Relaxed surfaces of KS4V10 (P4/mmm)

Miller indices refer to the conventional cell with roughly a = 4.4 Å, c = 12.3 Å. A slab's termination, or an adsorbate's site, needn't be the most stable one. Unless it was free, the lattice is the bulk crystal's, which may come from another functional.

A (001) slab (2 K, 8 S and 20 V atoms), relaxed in r2SCAN:
30
Lattice="6.1967 0 0 0 6.1967 0 0 0 28.3249" pbc="T T F"
K 0 0 7.957
S 1.545 1.545 10.227
S 4.652 1.545 10.227
S 1.545 4.652 10.227
S 4.652 4.652 10.227
V 3.098 0 11.209
V 0 3.098 11.209
V 3.098 3.098 11.19
V 0 0 11.275
V 1.553 1.553 12.748
V 4.644 1.553 12.748
V 1.553 4.644 12.748
V 4.644 4.644 12.748
V 0 0 14.174
V 3.098 0 14.162
V 0 3.098 14.162
V 3.098 3.098 14.151
V 1.545 1.545 15.577
V 4.652 1.545 15.577
V 1.545 4.652 15.577
V 4.652 4.652 15.577
V 3.098 3.098 17.049
V 0 0 17.135
V 3.098 0 17.116
V 0 3.098 17.116
S 1.554 1.554 18.098
S 4.643 1.554 18.098
S 1.554 4.643 18.098
S 4.643 4.643 18.098
K 3.098 3.098 20.367

A (100) slab (3 K, 12 S and 30 V atoms), relaxed in r2SCAN with the first 15 atoms held:
45
Lattice="4.3817 0 0 0 12.7649 0 0 0 26.5143" pbc="T T F"
S 0 2.445 12.162
V 2.191 3.431 12.162
V 0 4.968 12.162
V 2.191 6.382 12.162
V 0 7.797 12.162
V 2.191 9.334 12.162
S 0 10.32 12.162
K 0 0 14.353
S 2.191 2.445 14.353
V 0 3.463 14.353
V 2.191 4.968 14.353
V 0 6.382 14.353
V 2.191 7.797 14.353
V 0 9.301 14.353
S 2.191 10.32 14.353
S 0 2.743 7.333
S 0 10.021 7.335
V 2.191 3.497 7.904
V 2.191 9.266 7.905
V 0 5.033 7.967
V 0 7.729 7.966
V 2.191 6.381 8.12
K 0 0 8.961
S 2.191 2.344 9.937
V 0 3.379 9.936
V 0 9.385 9.936
S 2.191 10.42 9.938
V 2.191 4.923 10.047
V 2.191 7.841 10.047
V 0 6.382 10.092
V 2.191 6.381 16.438
V 0 4.928 16.469
V 0 7.835 16.469
S 0 2.345 16.576
V 2.191 3.342 16.602
V 2.191 9.421 16.601
S 0 10.418 16.576
V 0 6.381 18.403
V 0 3.528 18.605
V 2.191 5.018 18.561
V 2.191 7.743 18.561
V 0 9.233 18.605
K 0 12.763 18.922
S 2.191 2.673 19.168
S 2.191 10.088 19.166

A (111) slab (4 K, 16 S and 40 V atoms, net moment 2.5 μB), relaxed in r2SCAN with the first 23 atoms held:
60
Lattice="6.1967 0 0 3.0983 13.1355 0 0 0 27.1279" pbc="T T F"
V 1.549 6.48 11.458
V 4.648 6.48 11.458
V 3.098 1.873 11.934
V 6.197 1.904 11.941
S 4.648 8.933 12.053
S 7.746 8.933 12.053
V 3.098 4.741 12.63
V 6.197 4.741 12.63
S 1.549 0.549 13.207
S 4.648 0.549 13.207
V 3.098 7.609 13.326
V 6.197 7.577 13.318
V 1.549 3.001 13.802
V 4.648 3.001 13.802
K 6.197 10.943 14.135
V 1.549 5.75 14.469
V 4.648 5.75 14.469
V 6.197 1.142 14.945
V 3.098 1.173 14.952
S 4.648 8.202 15.064
S 7.746 8.202 15.064
V 3.098 4.01 15.641
V 6.197 4.01 15.641
V 1.547 4.493 7.784
V 4.65 4.493 7.784
K 6.197 12.085 8.191
V 4.652 6.998 8.65
V 7.742 6.998 8.65
S 4.637 9.417 8.799
S 7.756 9.417 8.799
V 3.098 2.767 9.029
V 6.197 2.752 9.019
V 3.098 5.413 9.729
V 6.197 5.414 9.73
S 1.552 1.268 10.049
S 4.645 1.268 10.049
V 3.098 8.359 10.232
V 6.197 8.398 10.241
V 1.548 3.697 10.826
V 4.649 3.697 10.826
K 3.098 11.657 11
V 3.098 6.906 16.339
S 4.647 12.871 16.335
S 7.746 12.871 16.335
V 6.197 6.945 16.355
V 1.549 2.279 16.755
V 4.648 2.279 16.755
V 1.546 5.079 17.367
V 4.65 5.079 17.367
K 3.098 10.185 17.362
V 3.098 0.632 17.869
V 6.197 0.646 17.874
S 4.646 7.44 18.193
S 7.747 7.44 18.193
V 3.098 3.431 18.556
V 6.197 3.441 18.566
V 3.098 5.896 19.159
V 6.197 5.908 19.168
S 1.55 1.795 19.286
S 4.647 1.795 19.286

A (001) slab (1 K, 4 S and 10 V atoms, net moment 0.2 μB), relaxed in r2SCAN with the first 6 atoms held:
15
Lattice="4.3817 0 0 0 4.3817 0 0 0 25.88" pbc="T T F"
V 0 0 11.243
V 2.191 2.191 11.211
V 2.191 0 12.748
V 0 2.191 12.748
V 0 0 14.162
V 2.191 2.191 14.162
K 0 0 7.837
S 2.191 0 10.209
S 0 2.191 10.209
V 2.191 0 15.574
V 0 2.191 15.574
V 0 0 17.132
V 2.191 2.191 17.133
S 2.191 0 18.078
S 0 2.191 18.078

A (101) slab (3 K, 12 S and 30 V atoms), relaxed in r2SCAN with the first 19 atoms held:
45
Lattice="4.3817 0 0 0 13.496 0 0 0 28.4777" pbc="T T F"
S 0 0.179 11.924
V 0 7.375 12.078
V 2.191 1.111 12.245
S 2.191 8.338 12.409
V 0 2.565 12.744
V 2.191 3.903 13.203
K 0 10.651 13.203
V 0 5.24 13.662
S 2.191 12.963 13.997
V 2.191 6.694 14.161
V 0 0.431 14.327
S 0 7.627 14.481
V 2.191 1.854 14.816
V 0 3.191 15.275
V 2.191 4.529 15.734
S 0 12.252 16.069
V 0 5.952 16.223
V 2.191 13.185 16.389
S 2.191 6.916 16.553
S 0 1.92 7.493
V 2.191 2.507 8.235
V 0 3.955 8.766
K 0 12.047 8.895
V 2.191 5.188 9.344
V 0 6.541 9.64
S 2.191 0.761 9.8
S 0 8.964 9.808
V 0 1.774 10.107
V 2.191 7.988 10.105
V 2.191 3.188 10.715
V 0 4.556 11.214
V 2.191 5.926 11.653
V 0 1.174 16.82
V 2.191 2.548 17.252
K 0 9.279 17.617
V 0 3.903 17.765
V 2.191 5.355 18.391
V 0 12.672 18.374
S 2.191 11.69 18.619
S 0 6.289 18.682
V 2.191 0.595 18.833
V 0 1.92 19.126
V 2.191 3.151 19.703
V 0 4.602 20.278
S 2.191 5.095 21.035

A (201) slab (5 K, 20 S and 50 V atoms, net moment 0.5 μB), relaxed in r2SCAN with the first 28 atoms held:
75
Lattice="4.3817 0 0 0 25.9031 0 0 0 25.9429" pbc="T T F"
V 2.191 8.829 11.105
V 0 21.748 11.099
S 0 9.801 11.271
S 2.191 22.752 11.271
K 0 25.162 11.685
S 2.191 1.668 12.099
S 0 14.62 12.099
V 0 2.672 12.271
V 2.191 15.592 12.265
V 2.191 4.155 12.525
V 0 17.107 12.525
V 0 5.549 12.765
V 2.191 18.501 12.765
V 2.191 6.943 13.004
V 0 19.895 13.004
V 0 8.426 13.258
V 2.191 21.41 13.264
S 2.191 9.43 13.431
S 0 22.382 13.431
K 0 11.84 13.844
S 0 1.298 14.258
S 2.191 14.249 14.258
V 2.191 2.27 14.425
V 0 15.253 14.43
V 0 3.785 14.685
V 2.191 16.736 14.685
V 2.191 5.179 14.924
V 0 18.13 14.924
S 2.191 2.757 7.388
S 0 15.595 7.426
V 0 3.357 8.055
V 2.191 16.282 8.078
V 2.191 4.877 8.407
V 0 17.791 8.382
S 2.191 9.948 8.642
S 0 22.831 8.683
V 0 6.187 8.767
V 2.191 7.544 8.843
V 2.191 19.111 8.755
V 0 20.458 8.842
K 0 12.53 8.857
V 0 9.022 9.068
V 2.191 22 9.066
S 0 1.942 9.897
S 2.191 14.83 9.907
V 2.191 2.903 10.031
V 0 15.862 10.046
V 0 4.443 10.427
V 2.191 17.368 10.427
V 2.191 5.865 10.719
V 0 18.8 10.709
V 0 7.291 10.926
V 2.191 20.229 10.918
V 0 6.634 15.133
V 2.191 19.576 15.143
V 2.191 8.179 15.512
V 0 21.09 15.481
S 0 9.162 15.631
S 2.191 22.107 15.63
V 0 2.047 16.482
V 2.191 14.855 16.511
K 0 24.428 16.601
V 2.191 3.527 16.762
V 0 4.898 16.84
V 0 16.381 16.753
V 2.191 17.797 16.83
S 2.191 1.111 16.882
V 2.191 6.221 17.198
S 0 13.996 17.161
V 0 19.102 17.185
V 0 7.672 17.452
V 2.191 20.635 17.452
S 2.191 8.468 18.141
S 0 21.33 18.09
K 0 11.034 18.187

A (201) slab (5 K, 20 S and 50 V atoms, net moment 1.1 μB), relaxed in r2SCAN with the first 31 atoms held:
75
Lattice="4.3817 0 0 0 25.9031 0 0 0 27.6886" pbc="T T F"
K 0 11.84 11.685
S 0 1.298 12.099
S 2.191 14.249 12.099
V 2.191 2.27 12.265
V 0 15.253 12.271
V 0 3.785 12.525
V 2.191 16.736 12.525
V 2.191 5.179 12.765
V 0 18.13 12.765
V 0 6.573 13.004
V 2.191 19.524 13.004
V 2.191 8.087 13.264
V 0 21.007 13.258
S 0 9.059 13.431
S 2.191 22.011 13.431
K 0 24.421 13.844
S 2.191 0.927 14.258
S 0 13.879 14.258
V 0 1.931 14.43
V 2.191 14.851 14.425
V 2.191 3.414 14.685
V 0 16.366 14.685
V 0 4.808 14.924
V 2.191 17.76 14.924
V 2.191 6.202 15.163
V 0 19.153 15.163
V 0 7.685 15.418
V 2.191 20.668 15.423
S 2.191 8.689 15.59
S 0 21.64 15.59
K 0 11.099 16.004
S 0 2.287 7.44
V 2.191 2.984 8.084
V 0 4.496 8.381
S 0 9.545 8.658
V 2.191 5.813 8.763
V 0 7.171 8.843
V 2.191 8.711 9.049
K 0 25.143 9.106
S 0 14.987 9.633
S 2.191 1.525 9.911
V 0 2.57 10.054
V 2.191 15.654 10.241
V 2.191 4.068 10.428
S 0 22.264 10.363
V 0 17.22 10.481
V 0 5.5 10.71
V 2.191 6.94 10.916
V 2.191 18.513 10.855
V 0 19.947 10.953
V 0 8.476 11.065
V 2.191 21.445 11.167
S 2.191 9.487 11.251
S 0 0.422 16.424
V 0 14.594 16.481
V 2.191 1.405 16.624
V 0 2.986 16.759
S 2.191 13.666 16.841
V 2.191 16.074 16.758
V 0 17.432 16.854
V 2.191 4.43 16.967
V 2.191 18.758 17.216
V 0 5.854 17.258
V 0 20.232 17.454
V 2.191 7.399 17.639
S 0 8.36 17.791
S 2.191 20.999 18.128
K 0 23.62 18.353
V 0 1.228 18.626
V 2.191 2.707 18.833
V 0 4.079 18.904
S 2.191 0.296 19.033
V 2.191 5.382 19.277
V 0 6.915 19.615
S 2.191 7.511 20.289

A (112) slab (4 K, 16 S and 40 V atoms), relaxed in r2SCAN:
60
Lattice="6.1967 0 0 0 14.1895 0 0 0 26.4995" pbc="T T F"
V 0 2.372 8.077
V 3.098 2.368 8.077
S 1.545 0.599 8.507
S 4.652 0.599 8.507
V 1.528 6.159 8.592
V 4.669 6.159 8.592
K 0 11.307 8.869
S 1.554 8.452 9.222
S 4.643 8.452 9.222
V 0 4.47 9.482
V 3.098 4.479 9.476
V 1.551 2.583 10.045
V 4.646 2.583 10.045
V 0 0.47 10.442
V 3.098 0.451 10.43
V 3.098 7.135 10.412
V 0 7.2 10.454
S 1.547 13.041 11.296
S 4.649 13.041 11.296
V 1.549 5.119 11.38
V 4.647 5.119 11.38
K 3.098 10.163 11.613
V 0 3.095 12.025
V 3.098 3.092 12.026
S 1.549 7.406 12.361
S 4.648 7.406 12.361
V 1.55 1.073 12.542
V 4.647 1.073 12.542
V 0 13.086 13.192
V 3.098 13.118 13.215
V 0 5.797 13.294
V 3.098 5.829 13.316
V 1.549 3.654 13.966
V 4.648 3.654 13.966
S 1.549 11.51 14.146
S 4.648 11.51 14.146
V 0 1.635 14.481
V 3.098 1.632 14.482
K 0 8.753 14.895
V 1.549 13.797 15.127
V 4.648 13.797 15.127
S 1.551 5.876 15.212
S 4.646 5.876 15.212
V 0 4.275 16.078
V 3.098 4.256 16.066
V 3.098 11.713 16.054
V 0 11.779 16.097
V 1.547 2.143 16.462
V 4.649 2.143 16.462
V 0 0.247 17.031
V 3.098 0.255 17.025
S 1.544 10.46 17.286
S 4.652 10.46 17.286
K 3.098 7.607 17.64
V 1.571 12.753 17.915
V 4.626 12.753 17.915
S 1.554 4.127 18
S 4.643 4.127 18
V 0 2.358 18.429
V 3.098 2.354 18.43

A (113) slab (5 K, 20 S and 50 V atoms, net moment 0.2 μB), relaxed in r2SCAN with the first 28 atoms held:
75
Lattice="6.1967 0 0 3.0983 15.7905 0 0 0 29.0532" pbc="T T F"
V 4.648 15.247 12.442
V 7.746 15.247 12.442
V 3.098 13.093 12.789
V 6.197 13.119 12.808
S 1.549 5.607 13.087
S 4.648 5.607 13.087
K 3.098 8.495 13.274
S 4.648 11.384 13.461
S 7.746 11.384 13.461
V 6.197 3.872 13.74
V 3.098 3.898 13.759
V 1.549 1.743 14.107
V 4.648 1.743 14.107
V 3.098 15.479 14.527
V 6.197 15.479 14.527
V 4.648 13.423 14.946
V 7.746 13.423 14.946
V 3.098 11.295 15.313
V 6.197 11.269 15.294
S 1.549 3.783 15.592
S 4.648 3.783 15.592
K 6.197 6.671 15.779
S 4.648 9.56 15.966
S 7.746 9.56 15.966
V 3.098 2.048 16.245
V 6.197 2.074 16.264
V 4.648 15.71 16.611
V 7.746 15.71 16.611
V 3.098 1.32 8.118
V 6.197 1.328 8.123
K 3.098 12.577 8.081
S 4.646 15.294 8.31
S 7.748 15.294 8.31
V 1.528 5.096 9.21
V 4.669 5.096 9.21
V 3.098 3.236 9.773
V 6.197 3.231 9.776
V 1.554 1.257 10.1
V 4.643 1.257 10.1
S 1.558 7.266 10.223
S 4.639 7.266 10.223
V 6.197 14.907 10.202
V 3.098 14.955 10.258
S 4.648 13.221 10.891
S 7.746 13.221 10.891
K 6.197 9.982 10.967
V 3.098 5.75 11.133
V 6.197 5.79 11.17
V 1.551 3.551 11.735
V 4.645 3.551 11.735
V 3.098 1.457 12.135
V 6.197 1.46 12.138
V 3.098 13.715 16.914
V 6.197 13.716 16.914
V 4.649 11.619 17.321
V 7.745 11.619 17.321
V 3.098 9.394 17.873
V 6.197 9.432 17.912
S 1.554 1.932 18.136
S 4.643 1.932 18.136
K 3.098 5.007 18.545
S 4.652 7.928 18.829
S 7.741 7.928 18.829
V 3.098 0.268 18.86
V 6.197 0.271 18.863
V 4.647 13.921 18.944
V 7.747 13.921 18.944
V 3.098 11.944 19.278
V 6.197 11.934 19.276
V 4.627 10.086 19.855
V 7.767 10.086 19.855
S 4.649 15.661 20.727
S 7.745 15.661 20.727
V 3.098 13.858 20.928
V 6.197 13.852 20.916

A (110) slab (4 K, 16 S and 40 V atoms, net moment 3 μB), relaxed in r2SCAN with the first 30 atoms held:
60
Lattice="6.1967 0 0 0 12.7649 0 0 0 26.4042" pbc="T T F"
K 3.098 0 10.878
V 0 3.431 10.878
V 3.098 3.463 10.878
V 0 6.382 10.878
V 3.098 6.382 10.878
V 0 9.334 10.878
V 3.098 9.301 10.878
S 1.549 2.445 12.428
S 4.648 2.445 12.428
V 1.549 4.968 12.428
V 4.648 4.968 12.428
V 1.549 7.797 12.428
V 4.648 7.797 12.428
S 1.549 10.32 12.428
S 4.648 10.32 12.428
K 0 0 13.977
V 3.098 3.431 13.977
V 0 3.463 13.977
V 0 6.382 13.977
V 3.098 6.382 13.977
V 0 9.301 13.977
V 3.098 9.334 13.977
S 1.549 2.445 15.526
S 4.648 2.445 15.526
V 1.549 4.968 15.526
V 4.648 4.968 15.526
V 1.549 7.797 15.526
V 4.648 7.797 15.526
S 1.549 10.32 15.526
S 4.648 10.32 15.526
V 0 3.797 7.847
V 3.098 3.783 7.842
V 0 8.959 7.85
V 3.098 8.973 7.846
K 0 -0.001 7.917
V 0 6.377 8.011
V 3.098 6.378 8.012
S 1.552 2.484 9.16
S 4.644 2.484 9.16
S 1.553 10.277 9.158
S 4.644 10.277 9.158
V 1.549 4.983 9.429
V 4.648 4.983 9.429
V 1.548 7.778 9.428
V 4.648 7.778 9.428
V 0 6.372 16.949
V 3.098 6.368 16.946
V 0 3.362 17.122
V 3.098 3.376 17.121
V 0 9.375 17.153
V 3.098 9.362 17.151
V 1.559 7.674 18.313
V 4.637 7.674 18.313
V 1.543 5.084 18.562
V 4.654 5.084 18.562
S 1.547 2.733 18.771
S 4.649 2.733 18.771
S 1.547 9.97 18.802
S 4.65 9.97 18.802
K 3.098 12.741 19.155
